Relaxed point defects in YBi2O4Cl (P4/mmm)

Each is one defect in a periodic cell, named by the atoms that it adds and removes. Nearby atoms may have rearranged, and its site needn't be the most stable one. Unless it was free, the lattice is the bulk crystal's, which may come from another functional.

O in place of one Bi atom (Bi15Cl8O33Y8, charge -5), loosely relaxed in r2SCAN:
64
Lattice="-7.7205 -7.7205 0 7.7205 -7.7205 0 0 -7.7205 8.9807" pbc="T T T"
Y 0.096 -11.63 0.047
Y -7.625 -7.673 0.044
Y -3.876 -7.655 0.001
Y -3.876 -3.926 0
O 1.983 -11.334 1.168
O -5.74 -7.968 1.168
O -3.647 -5.792 1.219
O -0.021 -13.511 1.268
O -3.742 -9.706 1.326
O 3.98 -9.593 1.328
O 1.954 -7.708 1.277
O 0.027 -5.787 1.346
O 3.883 -5.794 1.334
O 1.959 -3.872 1.274
O -1.86 -11.57 1.426
O -0.001 -9.605 1.368
O -1.88 -7.738 1.359
O 5.865 -7.737 1.421
O -1.885 -3.842 1.353
O 0 -1.982 1.364
Bi 1.995 -9.67 2.406
Bi -5.729 -9.63 2.408
Bi -1.973 -5.789 2.44
Bi 1.982 -5.791 2.406
Bi 5.83 -9.66 2.485
Bi -1.892 -9.641 2.483
Bi -1.617 -13.515 2.603
Cl 0.15 -16.125 4.38
Cl 0.137 -10.901 4.382
Cl -3.772 -15.434 4.495
Cl -3.766 -11.588 4.493
Cl 3.885 -11.575 4.502
Cl -3.828 -7.729 4.501
Cl 0.021 -7.576 4.468
Cl 0.023 -4.011 4.464
O -0.385 -13.509 4.847
Bi 1.717 -13.513 6.286
Bi 1.956 -17.369 6.445
Bi -5.779 -13.509 6.429
Bi -1.846 -13.514 6.359
Bi -1.908 -17.403 6.487
Bi 5.791 -13.509 6.479
Bi 1.959 -9.651 6.45
Bi -1.909 -9.62 6.49
O 1.922 -19.288 7.491
O -5.792 -15.451 7.492
O 1.897 -15.4 7.502
O 3.892 -13.508 7.55
O 1.886 -11.625 7.494
O 0.038 -21.233 7.554
O -1.88 -19.317 7.625
O -3.855 -17.424 7.583
O 0.038 -17.38 7.582
O 3.865 -17.328 7.582
O -1.907 -15.513 7.57
O 5.834 -15.423 7.622
O -4.035 -13.508 7.646
O -0.028 -13.517 7.629
O -1.898 -11.515 7.562
O 0.036 -9.634 7.579
Y 0.001 -11.568 8.949
Y -3.8 -19.352 8.971
Y 0.001 -15.457 8.953
Y 3.918 -15.393 8.97

O in place of one Bi atom (Bi15Cl8O33Y8, charge -2, atomic moments summing to 0.9 μB), loosely relaxed in r2SCAN:
64
Lattice="-7.7205 -7.7205 0 7.7205 -7.7205 0 0 -7.7205 8.9807" pbc="T T T"
Y -3.84 -11.605 0.017
Y 3.83 -11.614 0.023
Y -3.883 -7.685 0.015
Y -0.039 -7.716 0.025
Y 3.882 -7.694 0.015
Y -0.04 -3.86 0.03
O 0.572 -13.495 1.119
O 1.966 -11.213 1.104
O -5.741 -8.147 1.057
O -3.684 -5.792 1.168
O -1.786 -11.797 1.405
O -3.721 -9.811 1.438
O -0.084 -9.644 1.381
O 3.981 -9.504 1.421
O 1.885 -7.726 1.38
O 5.917 -7.505 1.393
O -0.069 -5.789 1.374
O 3.774 -5.785 1.45
O 1.883 -3.85 1.383
O -0.093 -1.931 1.39
O -1.945 -7.785 1.462
O -1.949 -3.796 1.464
O 0.372 -13.712 2.428
Bi 1.948 -9.668 2.463
Bi -5.767 -9.64 2.46
Bi 5.82 -9.619 2.55
Bi -2.08 -5.791 2.485
Bi 1.828 -5.793 2.494
Bi -1.888 -9.677 2.559
Bi -2.058 -13.507 2.662
Cl -3.899 -11.591 4.524
Cl 7.673 -11.56 4.518
Cl 3.887 -11.545 4.544
Cl -3.832 -7.76 4.546
Cl -0.037 -7.738 4.52
Cl 3.817 -7.71 4.528
Cl -0.01 -11.555 4.645
Cl -0.056 -15.51 4.72
Bi -5.807 -13.506 6.392
Bi -1.945 -17.355 6.488
Bi 1.942 -17.333 6.467
Bi -1.935 -13.508 6.49
Bi 1.918 -13.512 6.481
Bi 5.802 -13.51 6.508
Bi -1.948 -9.665 6.489
Bi 1.949 -9.687 6.471
O 1.919 -19.307 7.47
O -5.797 -15.425 7.457
O -3.907 -13.505 7.494
O -0.012 -21.232 7.603
O -1.925 -19.27 7.61
O -3.876 -17.385 7.62
O 3.848 -17.356 7.612
O 0.009 -17.338 7.595
O 5.799 -15.476 7.605
O -1.942 -15.429 7.623
O 1.945 -15.413 7.635
O -0.007 -13.509 7.607
O 3.894 -13.512 7.625
O -1.937 -11.587 7.627
O 1.946 -11.615 7.635
O 0.017 -9.681 7.598
Y 0.069 -19.234 8.928
Y 0.086 -7.79 8.925

O in place of one Bi atom (Bi15Cl8O33Y8, charge -4, atomic moments summing to 0.9 μB), loosely relaxed in r2SCAN:
64
Lattice="-7.7205 -7.7205 0 7.7205 -7.7205 0 0 -7.7205 8.9807" pbc="T T T"
Y 0.08 -11.627 0.018
Y -7.641 -7.675 0.019
O -5.754 -7.943 1.148
O -0.13 -13.51 1.179
O 1.966 -11.359 1.153
O -3.643 -5.792 1.184
O -1.882 -7.746 1.345
O 1.959 -7.725 1.324
O 0.03 -5.791 1.348
O 3.892 -5.79 1.345
O 1.959 -3.858 1.324
O -1.894 -11.535 1.399
O -3.775 -9.678 1.354
O -0.007 -9.616 1.377
O 3.944 -9.622 1.358
O 5.826 -7.763 1.405
O -1.884 -3.838 1.356
O -0.01 -1.964 1.376
Bi 1.974 -9.713 2.42
Bi -5.745 -9.588 2.418
Bi -1.98 -5.792 2.427
Bi 1.973 -5.79 2.428
Bi -1.741 -13.511 2.485
Bi 5.815 -9.671 2.495
Bi -1.905 -9.631 2.491
Cl 0.029 -15.981 4.493
Cl -3.774 -15.438 4.492
Cl 3.88 -15.444 4.527
Cl -3.789 -11.575 4.489
Cl 3.886 -11.577 4.527
Cl 0.011 -11.08 4.515
Cl 0.031 -7.639 4.47
Cl 0.027 -3.957 4.47
O -0.128 -13.56 4.694
Bi -5.755 -13.511 6.383
Bi -1.838 -13.508 6.398
Bi 1.888 -13.508 6.39
Bi -1.907 -17.397 6.477
Bi 1.957 -17.38 6.453
Bi 5.809 -13.512 6.473
Bi -1.909 -9.626 6.481
Bi 1.957 -9.64 6.452
O 0.054 -21.233 7.498
O 1.942 -19.314 7.48
O -1.881 -15.456 7.544
O -5.775 -15.429 7.479
O 1.933 -15.427 7.55
O -3.929 -13.51 7.543
O -1.898 -19.321 7.608
O -3.842 -17.384 7.587
O 0.033 -17.38 7.586
O 3.87 -17.353 7.591
O 5.821 -15.423 7.614
O 0.021 -13.502 7.605
O 3.891 -13.51 7.58
O 1.939 -11.584 7.555
O -1.888 -11.548 7.565
O 0.036 -9.637 7.582
Y -3.815 -19.313 8.973
Y 0.014 -15.454 8.963
Y -3.878 -15.375 8.968
Y 3.905 -15.427 8.975
Y -3.878 -11.646 8.971
Y 0.012 -11.563 8.965

Cl in place of one Y atom (Bi16Cl9O32Y7, charge -2), loosely relaxed in r2SCAN:
64
Lattice="-7.7205 -7.7205 0 7.7205 -7.7205 0 0 -7.7205 8.9807" pbc="T T T"
Y 0.004 -11.63 0.021
Y -3.844 -11.54 0.006
Y 0.03 -7.711 0.008
Y -3.864 -3.883 0.001
Y 3.935 -7.723 0.113
O -1.933 -11.491 1.339
O -1.941 -7.714 1.349
O 0.034 -5.802 1.342
O -1.886 -3.886 1.333
O 1.916 -11.592 1.374
O 3.866 -9.737 1.376
O -3.888 -9.649 1.397
O 0.034 -9.611 1.392
O 2.002 -7.716 1.413
O -3.854 -5.757 1.38
O 3.829 -5.668 1.357
O 1.861 -3.784 1.361
O -0.081 -1.861 1.434
O -0.081 -13.408 1.525
O -5.693 -7.686 1.451
O 5.33 -7.674 1.962
Bi -1.942 -5.774 2.447
Bi 1.851 -13.54 2.497
Bi 1.944 -9.669 2.494
Bi -5.856 -9.557 2.484
Bi -1.946 -9.618 2.462
Bi 1.937 -5.728 2.471
Bi -1.94 -13.422 2.6
Bi 5.767 -9.668 2.582
Cl 0.013 -11.601 4.39
Cl 0.038 -7.731 4.447
Cl 0.011 -19.286 4.49
Cl -0.006 -15.413 4.532
Cl 3.894 -11.629 4.501
Cl -3.919 -11.548 4.512
Cl -3.819 -7.731 4.529
Cl -3.91 -15.429 4.663
Bi -1.937 -9.837 6.329
Bi 5.864 -13.389 6.424
Bi 1.981 -9.655 6.402
Bi 1.975 -17.375 6.534
Bi -1.915 -17.334 6.501
Bi -5.832 -13.59 6.492
Bi -1.949 -13.559 6.487
Bi 2.01 -13.531 6.526
O 0.022 -10.085 7.152
O 5.872 -15.487 7.354
O -0.013 -21.073 7.503
O -5.738 -15.511 7.476
O -1.944 -19.255 7.58
O 1.975 -19.273 7.619
O -3.813 -17.356 7.618
O 0.013 -17.359 7.619
O 3.924 -17.335 7.608
O -1.901 -15.426 7.628
O 3.986 -13.577 7.613
O -3.881 -13.543 7.607
O 0.016 -13.494 7.57
O -2.008 -11.644 7.574
O 2.048 -11.638 7.614
O 1.972 -15.43 7.68
Cl 6.819 -15.939 8.78
Y 0.003 -11.538 8.915
Y -3.954 -15.44 8.973

Cl in place of one Y atom (Bi16Cl9O32Y7, charge +1, atomic moments summing to 0.9 μB), loosely relaxed in r2SCAN:
64
Lattice="-7.7205 -7.7205 0 7.7205 -7.7205 0 0 -7.7205 8.9807" pbc="T T T"
Y -0.002 -11.501 0.017
Y 0 -7.723 0.042
Y -0.001 -3.945 0.017
Y -3.862 -11.576 0.061
Y 3.862 -11.583 0.061
Y -3.875 -7.721 0.128
Y 3.877 -7.722 0.132
O -0.004 -13.417 1.383
O -1.916 -11.56 1.353
O 1.914 -11.568 1.354
O -3.85 -9.685 1.407
O 3.853 -9.691 1.402
O 0.007 -9.609 1.398
O -5.744 -7.72 1.414
O -1.963 -7.722 1.434
O 1.969 -7.722 1.439
O 5.743 -7.72 1.423
O -3.848 -5.757 1.404
O 0.006 -5.837 1.4
O 3.85 -5.749 1.4
O -1.913 -3.881 1.357
O 1.91 -3.872 1.356
O -0.004 -2.019 1.376
Bi -1.886 -13.539 2.474
Bi 1.886 -13.538 2.472
Bi -1.929 -9.66 2.517
Bi 1.932 -9.66 2.525
Bi -5.831 -9.622 2.47
Bi 5.832 -9.62 2.476
Bi -1.93 -5.784 2.522
Bi 1.933 -5.782 2.526
Cl 0.006 -19.2 4.5
Cl -0.002 -15.443 4.494
Cl -0.001 -11.672 4.515
Cl -3.809 -7.724 4.488
Cl 0.006 -7.722 4.476
Cl 3.816 -7.719 4.496
Cl -3.862 -11.577 4.562
Cl 3.857 -11.582 4.561
Bi -5.825 -13.245 6.384
Bi 5.816 -13.25 6.389
Bi -1.897 -9.915 6.395
Bi 1.891 -9.917 6.389
Bi -1.99 -17.257 6.486
Bi 1.985 -17.255 6.489
Bi -1.99 -13.626 6.481
Bi 1.984 -13.629 6.484
O -0.001 -20.805 7.4
O 0.002 -10.072 7.418
O -0.004 -17.327 7.534
O -0.003 -13.558 7.534
O -2.07 -19.149 7.554
O 2.066 -19.145 7.557
O -4.064 -17.219 7.609
O 4.062 -17.214 7.605
O -4.063 -13.662 7.608
O 4.061 -13.67 7.607
O -2.064 -11.736 7.559
O 2.065 -11.741 7.558
O -6.447 -15.448 7.673
O -1.965 -15.44 7.715
O 1.962 -15.441 7.722
O 6.444 -15.449 7.678
Cl 0 -7.73 8.56

Cl in place of one Y atom (Bi16Cl9O32Y7, charge -1, atomic moments summing to 0.9 μB), loosely relaxed in r2SCAN:
64
Lattice="-7.7205 -7.7205 0 7.7205 -7.7205 0 0 -7.7205 8.9807" pbc="T T T"
Y -3.866 -11.573 0.003
Y 0.014 -11.63 0.021
Y 3.85 -11.583 0.003
Y -0.01 -7.721 0.005
Y 3.823 -7.704 0.068
O 0.005 -5.796 1.348
O 1.934 -11.572 1.372
O -1.954 -11.536 1.354
O -3.876 -9.664 1.374
O 3.856 -9.681 1.392
O 0.002 -9.636 1.389
O -1.952 -7.717 1.363
O 1.939 -7.722 1.41
O -3.845 -5.745 1.37
O 3.809 -5.724 1.378
O -1.898 -3.851 1.355
O 1.88 -3.818 1.37
O -0.014 -1.903 1.408
O -0.041 -13.381 1.529
O -5.671 -7.686 1.468
O 5.541 -7.659 1.654
Bi 1.88 -13.534 2.499
Bi 1.915 -9.67 2.499
Bi 5.763 -9.674 2.545
Bi -5.802 -9.566 2.487
Bi -1.952 -9.63 2.474
Bi -1.951 -5.78 2.464
Bi 1.913 -5.743 2.488
Bi -1.917 -13.424 2.559
Cl -3.851 -15.452 4.508
Cl -0.008 -15.421 4.505
Cl -0.043 -11.57 4.491
Cl 3.919 -11.603 4.494
Cl 7.7 -11.554 4.484
Cl -3.869 -11.53 4.532
Cl -3.821 -7.737 4.541
Cl 0.015 -7.722 4.477
Bi -1.986 -9.796 6.359
Bi 2.005 -9.634 6.41
Bi -1.923 -17.356 6.496
Bi 1.933 -17.377 6.513
Bi -5.818 -13.56 6.484
Bi -1.956 -13.552 6.479
Bi 1.972 -13.529 6.503
Bi 5.876 -13.423 6.467
O 0.029 -9.924 7.285
O 0.019 -21.089 7.515
O -5.693 -15.486 7.451
O -1.948 -19.283 7.589
O 1.973 -19.265 7.614
O -3.828 -17.383 7.61
O -0.006 -17.373 7.616
O 3.894 -17.319 7.595
O 5.878 -15.468 7.579
O -1.927 -15.437 7.613
O 3.938 -13.584 7.597
O -3.868 -13.509 7.61
O -0.008 -13.501 7.575
O -1.978 -11.605 7.565
O 2 -11.631 7.597
O 1.922 -15.434 7.651
Cl 6.937 -16.091 8.854
Y 0.017 -11.584 8.94
Y -3.94 -15.431 8.967

Cl in place of one Y atom (Bi16Cl9O32Y7, charge -3, atomic moments summing to 0.9 μB), loosely relaxed in r2SCAN:
64
Lattice="-7.7205 -7.7205 0 7.7205 -7.7205 0 0 -7.7205 8.9807" pbc="T T T"
Y -3.945 -7.72 0.02
Cl 7.599 -7.68 0.027
O 1.938 -7.726 1.341
O -1.967 -11.58 1.368
O 1.983 -11.552 1.353
O -3.846 -9.685 1.363
O -0.001 -9.661 1.365
O 3.882 -9.643 1.362
O -1.935 -7.728 1.373
O -3.837 -5.76 1.363
O 0 -5.795 1.365
O 3.874 -5.801 1.361
O -1.957 -3.867 1.373
O 1.974 -3.895 1.357
O 5.695 -7.716 1.55
O 0.025 -2.204 1.638
O 0.024 -13.207 1.679
O -5.537 -7.719 1.655
Bi 1.964 -9.662 2.449
Bi -1.94 -9.67 2.464
Bi 5.827 -9.655 2.542
Bi -1.934 -5.78 2.461
Bi 1.961 -5.786 2.45
Bi -1.904 -13.503 2.551
Bi 1.951 -13.511 2.564
Bi -5.778 -9.65 2.562
Cl 0.015 -15.442 4.5
Cl -3.861 -11.618 4.485
Cl 0.009 -11.578 4.506
Cl 3.859 -11.542 4.484
Cl -3.864 -7.723 4.457
Cl -0.012 -7.721 4.472
Cl 3.864 -7.726 4.491
Cl 0.002 -3.861 4.479
Bi -5.818 -13.531 6.438
Bi 5.772 -13.495 6.399
Bi -1.942 -9.668 6.403
Bi 1.891 -9.626 6.448
Bi -1.953 -17.38 6.524
Bi 1.95 -17.4 6.507
Bi -1.95 -13.511 6.523
Bi 1.946 -13.49 6.511
O 5.47 -15.441 7.239
O -0.027 -20.957 7.313
O -0.031 -9.903 7.35
O -5.714 -15.435 7.475
O -1.97 -19.264 7.623
O 1.965 -19.313 7.607
O -3.871 -17.359 7.609
O 0.016 -17.379 7.607
O 3.852 -17.424 7.615
O -1.922 -15.447 7.629
O 1.954 -15.447 7.595
O -3.862 -13.525 7.61
O 0.015 -13.517 7.608
O 3.845 -13.462 7.615
O -1.962 -11.625 7.62
O 1.956 -11.573 7.603
Y 3.951 -15.441 8.944
Y 0.002 -19.377 8.977
Y 0.008 -15.448 8.976
Y -3.852 -11.59 8.977
Y 3.858 -11.577 8.976
Y 0.002 -11.515 8.977

Cl in place of one Bi atom (Bi15Cl9O32Y8, charge +2), loosely relaxed in r2SCAN:
64
Lattice="-7.7205 -7.7205 0 7.7205 -7.7205 0 0 -7.7205 8.9807" pbc="T T T"
O -3.265 -5.791 0.943
O -1.983 -11.672 1.328
O 5.737 -7.632 1.326
O -0.035 -5.791 1.311
O 0.176 -9.891 1.411
O 3.731 -9.741 1.385
O -3.991 -9.563 1.386
O -1.796 -7.923 1.387
O 1.866 -7.718 1.437
O 3.714 -5.792 1.409
O 1.865 -3.866 1.438
O -1.795 -3.658 1.387
O 0.176 -1.691 1.409
O 0.13 -13.516 1.523
O 2.121 -14.739 1.688
O 2.115 -12.284 1.684
Cl 1.493 -13.512 2.237
Bi -1.89 -5.79 2.447
Bi -1.891 -9.721 2.496
Bi 5.83 -9.58 2.5
Bi 1.801 -5.793 2.542
Bi -2.225 -13.513 2.569
Bi -5.777 -9.793 2.615
Bi 1.946 -9.511 2.617
Cl -3.921 -11.644 4.415
Cl 3.799 -7.658 4.416
Cl 0.001 -19.239 4.454
Cl -0.004 -15.434 4.533
Cl -0.007 -11.592 4.53
Cl 3.913 -11.517 4.547
Cl -3.808 -7.79 4.548
Cl -0.002 -7.787 4.451
Bi -1.97 -17.348 6.403
Bi -1.886 -13.512 6.424
Bi 1.914 -13.511 6.418
Bi -1.969 -9.677 6.405
Bi 1.918 -17.386 6.512
Bi 5.685 -13.511 6.455
Bi 1.92 -9.638 6.506
Bi -5.848 -13.513 6.572
O -3.888 -13.512 7.426
O -1.999 -19.261 7.538
O 5.722 -15.483 7.536
O -0.055 -17.376 7.576
O 3.867 -17.412 7.573
O -3.853 -17.333 7.573
O 1.928 -15.473 7.583
O -1.912 -15.413 7.563
O 0.041 -13.512 7.577
O 3.83 -13.512 7.628
O -1.912 -11.612 7.563
O 1.929 -11.55 7.583
O -0.052 -9.648 7.574
O -0.134 -21.232 7.684
O 1.895 -19.319 7.756
O -5.825 -15.427 7.756
Y -0.144 -19.252 8.827
Y -0.145 -7.772 8.824
Y 0.001 -15.456 8.93
Y 3.801 -15.478 8.943
Y -3.739 -15.399 8.915
Y -3.74 -11.625 8.915
Y 0.001 -11.568 8.928
Y 3.801 -11.546 8.944

Cl in place of one Bi atom (Bi15Cl9O32Y8, charge -2), loosely relaxed in r2SCAN:
64
Lattice="-7.7205 -7.7205 0 7.7205 -7.7205 0 0 -7.7205 8.9807" pbc="T T T"
Y -3.846 -11.59 0
Y -0.04 -7.728 0.014
Y 3.875 -7.714 0
Y -0.039 -3.856 0.013
O 1.968 -11.204 1.029
O -5.753 -8.101 1.026
O -3.625 -5.792 1.087
O -1.85 -11.729 1.357
O -3.754 -9.767 1.399
O -0.074 -9.652 1.4
O 3.968 -9.536 1.399
O -1.934 -7.788 1.431
O 1.895 -7.731 1.371
O 5.872 -7.574 1.357
O -0.047 -5.792 1.361
O 3.811 -5.792 1.441
O 1.895 -3.852 1.37
O -1.935 -3.795 1.431
O -0.075 -1.933 1.398
O 0.228 -13.509 1.59
Bi 1.954 -9.686 2.432
Bi -5.768 -9.618 2.432
Bi -2.05 -5.792 2.442
Bi -1.912 -9.673 2.531
Bi 5.808 -9.631 2.532
Bi 1.863 -5.791 2.49
Bi -1.97 -13.512 2.558
Cl 1.471 -13.515 2.73
Cl -3.889 -11.62 4.483
Cl 3.89 -11.554 4.545
Cl 7.678 -11.568 4.503
Cl -3.833 -7.747 4.543
Cl -0.042 -7.738 4.501
Cl 3.83 -7.683 4.483
Cl -0.133 -15.559 4.699
Cl -0.133 -11.462 4.697
Bi -5.819 -13.512 6.38
Bi -1.941 -17.373 6.475
Bi 1.926 -17.348 6.458
Bi -1.93 -13.512 6.468
Bi 1.915 -13.513 6.472
Bi 5.805 -13.513 6.514
Bi -1.942 -9.651 6.476
Bi 1.927 -9.677 6.457
O 1.911 -19.324 7.444
O -5.81 -15.421 7.443
O -3.911 -13.511 7.441
O -1.929 -19.282 7.604
O -3.889 -17.388 7.591
O 0.01 -17.362 7.606
O 3.831 -17.357 7.591
O 5.79 -15.463 7.604
O -1.934 -15.441 7.596
O 1.929 -15.413 7.617
O -0.009 -13.512 7.6
O 3.875 -13.512 7.61
O -1.934 -11.582 7.597
O 1.929 -11.611 7.616
O 0.009 -9.662 7.605
O -0.02 -21.233 7.696
Y 0.068 -19.258 8.954
Y -3.873 -15.416 8.955
Y -3.873 -11.608 8.955
Y 0.067 -7.767 8.952

Cl in place of one Bi atom (Bi15Cl9O32Y8, charge -4), loosely relaxed in r2SCAN:
64
Lattice="-7.7205 -7.7205 0 7.7205 -7.7205 0 0 -7.7205 8.9807" pbc="T T T"
Y -3.854 -11.569 0.007
Y -0.023 -7.736 0.009
Y 3.866 -7.738 0.01
Y -0.022 -3.85 0.005
O -0.271 -13.512 1.064
O 1.922 -11.328 1.069
O -5.798 -7.964 1.081
O -3.613 -5.791 1.069
O -1.958 -11.535 1.398
O -3.827 -9.667 1.392
O -0.052 -9.638 1.4
O 3.897 -9.638 1.399
O -1.924 -7.768 1.396
O 5.766 -7.772 1.399
O 1.92 -7.739 1.38
O -0.028 -5.793 1.381
O 3.872 -5.794 1.383
O 1.921 -3.85 1.375
O -1.921 -3.816 1.394
O -0.047 -1.948 1.393
Bi -1.826 -13.513 2.428
Bi 1.922 -9.772 2.432
Bi -5.798 -9.535 2.43
Bi -2.056 -5.791 2.431
Bi -1.94 -9.652 2.525
Bi 5.785 -9.654 2.524
Bi 1.921 -5.792 2.461
Cl 1.933 -13.488 3.526
Cl -3.879 -11.59 4.481
Cl 0.002 -7.71 4.477
Cl 3.847 -7.715 4.481
Cl 0.008 -3.875 4.478
Cl -0.197 -15.645 4.676
Cl -0.216 -11.373 4.675
Cl 4.068 -11.373 4.68
Cl -3.671 -7.924 4.68
Bi -5.799 -13.513 6.32
Bi 1.92 -13.514 6.427
Bi -1.939 -17.372 6.485
Bi 1.921 -17.367 6.466
Bi -1.933 -13.513 6.467
Bi 5.773 -13.513 6.467
Bi -1.939 -9.653 6.485
Bi 1.921 -9.658 6.462
O 0.026 -21.233 7.439
O 1.921 -19.337 7.439
O -5.799 -15.411 7.443
O -3.904 -13.512 7.436
O -1.938 -19.319 7.607
O -3.884 -17.373 7.605
O 0.006 -17.371 7.607
O 3.836 -17.373 7.608
O 1.923 -15.464 7.611
O -1.936 -15.427 7.606
O 5.781 -15.426 7.608
O -0.026 -13.513 7.611
O 3.867 -13.513 7.61
O -1.937 -11.597 7.603
O 1.923 -11.562 7.604
O 0.005 -9.654 7.603
Y 0.03 -19.341 8.96
Y -7.689 -15.404 8.961
Y -3.908 -15.402 8.961
Y -3.907 -11.622 8.96

Cl in place of one Bi atom (Bi15Cl9O32Y8, charge -1, atomic moments summing to 0.9 μB), loosely relaxed in r2SCAN:
64
Lattice="-7.7205 -7.7205 0 7.7205 -7.7205 0 0 -7.7205 8.9807" pbc="T T T"
Y -0.046 -7.707 0.003
Y -0.046 -3.877 0.003
O 1.945 -11.142 1.025
O -5.775 -8.159 1.028
O -3.888 -5.791 1.297
O -1.812 -11.751 1.377
O -3.743 -9.781 1.394
O -0.109 -9.596 1.385
O 3.978 -9.523 1.395
O -2 -7.705 1.411
O 1.898 -7.711 1.356
O 5.91 -7.553 1.378
O -0.063 -5.792 1.388
O -1.999 -3.879 1.411
O 1.899 -3.874 1.356
O -0.108 -1.988 1.385
O 3.811 -5.792 1.459
O 0.432 -13.512 1.575
Bi -5.783 -9.669 2.436
Bi 1.938 -9.634 2.436
Bi -1.921 -9.656 2.53
Bi 5.8 -9.648 2.529
Bi -2.055 -5.792 2.522
Bi 1.839 -5.792 2.506
Bi -2.047 -13.511 2.592
Cl 1.709 -13.51 2.571
Cl -3.867 -15.395 4.472
Cl -3.868 -11.629 4.473
Cl 3.899 -11.557 4.546
Cl 7.682 -11.588 4.501
Cl -3.822 -7.746 4.547
Cl -0.039 -7.717 4.501
Cl -0.077 -15.492 4.616
Cl -0.079 -11.531 4.617
Bi 1.924 -17.333 6.449
Bi -5.807 -13.512 6.424
Bi 1.925 -9.692 6.449
Bi -1.943 -17.364 6.467
Bi -1.945 -13.512 6.472
Bi 1.917 -13.512 6.465
Bi 5.815 -13.513 6.524
Bi -1.943 -9.66 6.467
O 1.915 -19.309 7.45
O -5.806 -15.436 7.451
O -1.924 -19.269 7.599
O -3.887 -17.393 7.586
O 3.833 -17.351 7.586
O 0.01 -17.346 7.588
O 5.797 -15.476 7.601
O -1.947 -15.444 7.598
O 1.931 -15.408 7.613
O -3.893 -13.512 7.559
O -0.02 -13.512 7.59
O 3.886 -13.512 7.611
O -1.946 -11.58 7.599
O 1.931 -11.616 7.612
O 0.01 -9.678 7.589
O -0.009 -21.233 7.712
Y 0.058 -19.226 8.941
Y 0.059 -7.798 8.941
Y 3.817 -19.279 8.954
Y -3.904 -15.465 8.954
Y 3.878 -15.428 8.971
Y 3.878 -11.597 8.97

Cl in place of one Bi atom (Bi15Cl9O32Y8, charge -3, atomic moments summing to 0.8 μB), relaxed in r2SCAN:
64
Lattice="-7.7205 -7.7205 0 7.7205 -7.7205 0 0 -7.7205 8.9807" pbc="T T T"
Y 0.035 -15.4 0.001
Y -3.841 -11.553 0.003
Y 0.034 -11.624 0.001
Y 3.807 -11.627 0.001
Y 3.88 -7.752 0.003
Y -3.913 -7.677 0.001
Y -0.037 -7.748 0.005
Y -0.036 -3.836 0.004
O -0.224 -13.512 1.131
O 1.921 -11.366 1.132
O -5.799 -7.934 1.134
O -3.658 -5.792 1.135
O 1.922 -7.737 1.337
O -0.022 -5.792 1.339
O 3.87 -5.793 1.336
O 1.922 -3.848 1.336
O -1.957 -11.541 1.389
O -3.827 -9.67 1.387
O -0.049 -9.634 1.391
O 3.895 -9.635 1.39
O -1.923 -7.762 1.39
O 5.765 -7.764 1.388
O -1.921 -3.822 1.389
O -0.047 -1.95 1.388
Bi -1.843 -13.513 2.428
Bi 1.923 -9.747 2.43
Bi -5.797 -9.557 2.428
Bi -2.035 -5.792 2.431
Bi 1.925 -5.792 2.428
Bi -1.939 -9.653 2.52
Bi 5.783 -9.653 2.519
Cl 1.944 -13.505 3.646
Cl -3.88 -11.594 4.488
Cl 0.004 -7.711 4.49
Cl 3.843 -7.712 4.488
Cl 0.007 -3.874 4.49
Cl -0.209 -15.645 4.659
Cl -0.215 -11.377 4.657
Cl 4.072 -11.365 4.66
Cl -3.655 -7.937 4.662
Bi -5.802 -13.512 6.336
Bi 1.919 -17.398 6.448
Bi -1.966 -13.512 6.447
Bi 5.805 -13.512 6.447
Bi 1.92 -9.627 6.447
Bi -1.94 -17.37 6.492
Bi 1.92 -13.513 6.465
Bi -1.941 -9.655 6.492
O 0.024 -21.233 7.466
O 1.919 -19.338 7.465
O -5.8 -15.408 7.466
O -3.905 -13.512 7.464
O -1.939 -19.331 7.604
O -3.898 -17.372 7.604
O 0.019 -17.369 7.605
O 3.821 -17.373 7.605
O -1.938 -15.413 7.605
O 1.921 -15.427 7.558
O 5.78 -15.414 7.603
O 0.005 -13.512 7.557
O 3.834 -13.512 7.556
O -1.938 -11.612 7.606
O 1.921 -11.597 7.556
O 0.018 -9.655 7.602

Cl in place of one Bi atom (Bi15Cl9O32Y8, charge +3, atomic moments summing to 0.9 μB), loosely relaxed in r2SCAN:
64
Lattice="-7.7205 -7.7205 0 7.7205 -7.7205 0 0 -7.7205 8.9807" pbc="T T T"
O -3.31 -5.791 0.848
O -1.977 -11.671 1.338
O 5.744 -7.635 1.337
O -0.034 -5.792 1.304
O 0.171 -9.87 1.411
O 3.728 -9.72 1.397
O -3.994 -9.583 1.397
O -1.817 -7.912 1.386
O 1.865 -7.71 1.438
O 3.723 -5.793 1.408
O 1.865 -3.875 1.439
O -1.816 -3.67 1.386
O 0.171 -1.714 1.409
O 0.123 -13.514 1.535
O 2.114 -14.74 1.661
O 2.11 -12.282 1.662
Cl 1.498 -13.512 2.225
Bi -1.894 -5.791 2.358
Bi -1.893 -9.732 2.499
Bi 5.828 -9.572 2.504
Bi -2.219 -13.513 2.586
Bi -5.781 -9.813 2.629
Bi 1.941 -9.492 2.63
Bi 1.822 -5.793 2.558
Cl -3.914 -11.635 4.419
Cl -0.018 -7.746 4.444
Cl 3.806 -7.668 4.42
Cl -0.015 -3.838 4.447
Cl -0.039 -11.612 4.549
Cl 3.92 -11.568 4.534
Cl -3.801 -7.738 4.532
Cl -0.036 -15.413 4.55
Bi -1.964 -17.369 6.401
Bi 1.92 -13.512 6.422
Bi 5.682 -13.511 6.439
Bi -1.964 -9.654 6.402
Bi 1.918 -17.379 6.495
Bi -1.854 -13.511 6.47
Bi 1.919 -9.644 6.491
Bi -5.859 -13.513 6.592
O -1.985 -19.281 7.546
O 5.735 -15.463 7.545
O -3.855 -13.512 7.491
O -3.853 -17.362 7.564
O -0.045 -17.389 7.573
O 3.867 -17.382 7.563
O 1.919 -15.47 7.582
O -1.915 -15.43 7.569
O 0.025 -13.512 7.601
O 3.824 -13.511 7.61
O -1.915 -11.593 7.569
O 1.92 -11.554 7.582
O -0.044 -9.636 7.571
O -0.089 -21.232 7.67
O 1.911 -19.312 7.754
O -5.809 -15.434 7.754
Y -0.14 -19.251 8.841
Y -0.14 -7.774 8.839
Y -3.751 -15.49 8.917
Y 0.007 -15.49 8.937
Y 3.806 -15.459 8.945
Y 3.807 -11.565 8.946
Y -3.751 -11.533 8.917
Y 0.007 -11.534 8.937
